Relaxed structures: P63/mmc Hf(10-10) on Pna21 CdP2(100)

5 cells of Hf(10-10) on 3 of CdP2(100), with [0001] along [001]; the film is strained by +2.9% and +1.8% in the plane and −1.0% along its normal. The learned potential PET-MAD placed the film on the substrate, for up to three pairs of terminations. DFT then relaxed up to 6 Å on each side of the interface, with the rest of the substrate held and the rest of the film rigid, and the same atoms of each slab alone.

The interface (Cd24Hf50P48), relaxed in r2SCAN+rVV10:
122
Lattice="5.1701 0 0 0 16.2071 0 0 0 44.8" pbc="T T F"
P 4.522 2.498 7.013
P 4.522 7.901 7.013
P 4.522 13.303 7.013
Cd 2.795 0.645 7.298
Cd 2.795 6.047 7.298
Cd 2.795 11.449 7.298
P 3.411 3.843 8.305
P 3.411 9.245 8.305
P 3.411 14.647 8.305
P 0.71 1.497 8.457
P 0.71 6.899 8.457
P 0.71 12.302 8.457
P 1.788 3.017 9.563
P 1.788 8.42 9.563
P 1.788 13.822 9.563
Cd 0.014 4.845 9.904
Cd 0.014 10.248 9.904
Cd 0.014 15.65 9.904
Cd 2.588 2.16 11.797
Cd 2.588 7.562 11.797
Cd 2.588 12.965 11.797
P 4.375 0.318 12.132
P 4.375 5.72 12.132
P 4.375 11.122 12.132
P 3.357 4.176 13.256
P 3.357 9.579 13.256
P 3.357 14.981 13.256
P 0.772 1.226 13.38
P 0.772 6.628 13.38
P 0.772 12.031 13.38
P 1.79 5.085 14.504
P 1.79 10.487 14.504
P 1.79 15.89 14.504
Cd 0.003 3.242 14.839
Cd 0.003 8.645 14.839
Cd 0.003 14.047 14.839
Cd 2.588 0.541 16.757
Cd 2.588 5.944 16.757
Cd 2.588 11.346 16.757
P 4.375 2.384 17.092
P 4.375 7.786 17.092
P 4.375 13.188 17.092
P 3.357 3.927 18.215
P 3.357 9.33 18.215
P 3.357 14.732 18.215
P 0.772 1.475 18.34
P 0.772 6.877 18.34
P 0.772 12.28 18.34
P 1.79 3.019 19.463
P 1.79 8.421 19.463
P 1.79 13.823 19.463
Cd 0.003 4.861 19.798
Cd 0.003 10.264 19.798
Cd 0.003 15.666 19.798
Cd 2.808 7.486 21.649
Cd 2.688 2.36 21.74
Cd 2.524 13.054 21.759
P 4.25 0.361 21.911
P 4.339 5.441 22.121
P 4.146 11.003 22.072
P 0.904 11.464 22.934
P 0.849 0.88 23.043
P 0.888 6.365 23.049
P 2.98 15.259 23.141
P 3.47 9.319 23.37
P 3.34 4.104 23.583
Cd 5.029 13.924 23.625
Cd 0.632 3.112 24.321
Cd 0.839 8.925 24.252
P 0.745 16.077 25.006
P 0.862 12.13 25.1
P 0.643 6.055 25.156
Hf 3.333 15.832 25.826
Hf 3.315 2.905 25.958
Hf 3.261 5.962 25.955
Hf 3.416 9.259 25.969
Hf 3.406 12.346 26.091
Hf 0.792 14.14 26.748
Hf 0.726 1.354 26.992
Hf 0.718 4.361 27.052
Hf 0.756 7.677 27.054
Hf 0.804 10.635 27.05
Hf 3.323 1.2 28.627
Hf 3.347 14.149 28.581
Hf 3.307 4.387 28.687
Hf 3.341 7.64 28.685
Hf 3.376 10.819 28.702
Hf 0.753 12.525 29.514
Hf 0.738 6.01 29.638
Hf 0.745 15.74 29.551
Hf 0.736 2.768 29.674
Hf 0.755 9.226 29.692
Hf 3.339 2.771 31.439
Hf 3.339 6.013 31.439
Hf 3.339 9.254 31.439
Hf 3.339 12.496 31.439
Hf 3.339 15.737 31.439
Hf 0.753 1.152 32.32
Hf 0.753 4.393 32.32
Hf 0.753 7.635 32.32
Hf 0.753 10.876 32.32
Hf 0.753 14.117 32.32
Hf 3.333 1.152 34.176
Hf 3.333 4.394 34.176
Hf 3.333 7.635 34.176
Hf 3.333 10.876 34.176
Hf 3.333 14.118 34.176
Hf 0.75 2.772 35.053
Hf 0.75 6.014 35.053
Hf 0.75 9.255 35.053
Hf 0.75 12.497 35.053
Hf 0.75 15.738 35.053
Hf 3.337 2.769 36.841
Hf 3.337 6.011 36.841
Hf 3.337 9.252 36.841
Hf 3.337 12.493 36.841
Hf 3.337 15.735 36.841
Hf 0.75 1.147 37.656
Hf 0.75 4.389 37.656
Hf 0.75 7.63 37.656
Hf 0.75 10.872 37.656
Hf 0.75 14.113 37.656

The strained slab of P63/mmc Hf(10-10) alone (Hf50), relaxed in r2SCAN+rVV10:
50
Lattice="5.1701 0 0 0 16.2071 0 0 0 25.6" pbc="T T F"
Hf 3.112 2.911 7.042
Hf 3.112 6.146 7.042
Hf 3.112 9.391 7.041
Hf 3.112 12.633 7.042
Hf 3.111 15.871 7.042
Hf 0.53 4.528 7.85
Hf 0.53 14.252 7.85
Hf 0.53 1.287 7.851
Hf 0.53 7.769 7.851
Hf 0.53 11.011 7.851
Hf 3.114 1.287 9.63
Hf 3.115 4.528 9.632
Hf 3.115 7.769 9.631
Hf 3.115 11.011 9.631
Hf 3.115 14.252 9.632
Hf 0.529 2.907 10.498
Hf 0.53 6.149 10.498
Hf 0.53 9.39 10.498
Hf 0.53 12.632 10.498
Hf 0.529 15.873 10.498
Hf 3.117 2.906 12.358
Hf 3.117 6.148 12.358
Hf 3.117 9.389 12.358
Hf 3.117 12.631 12.358
Hf 3.117 15.872 12.358
Hf 0.532 1.287 13.239
Hf 0.532 4.528 13.239
Hf 0.532 7.77 13.239
Hf 0.532 11.011 13.239
Hf 0.532 14.252 13.239
Hf 3.111 1.287 15.095
Hf 3.111 4.529 15.095
Hf 3.111 7.77 15.095
Hf 3.111 11.011 15.095
Hf 3.111 14.253 15.095
Hf 0.529 2.907 15.971
Hf 0.529 6.149 15.971
Hf 0.529 9.39 15.971
Hf 0.529 12.632 15.971
Hf 0.529 15.873 15.971
Hf 3.116 2.904 17.76
Hf 3.116 6.146 17.76
Hf 3.116 9.387 17.76
Hf 3.116 12.628 17.76
Hf 3.116 15.87 17.76
Hf 0.528 1.282 18.574
Hf 0.528 4.524 18.574
Hf 0.528 7.765 18.574
Hf 0.528 11.007 18.574
Hf 0.528 14.248 18.574
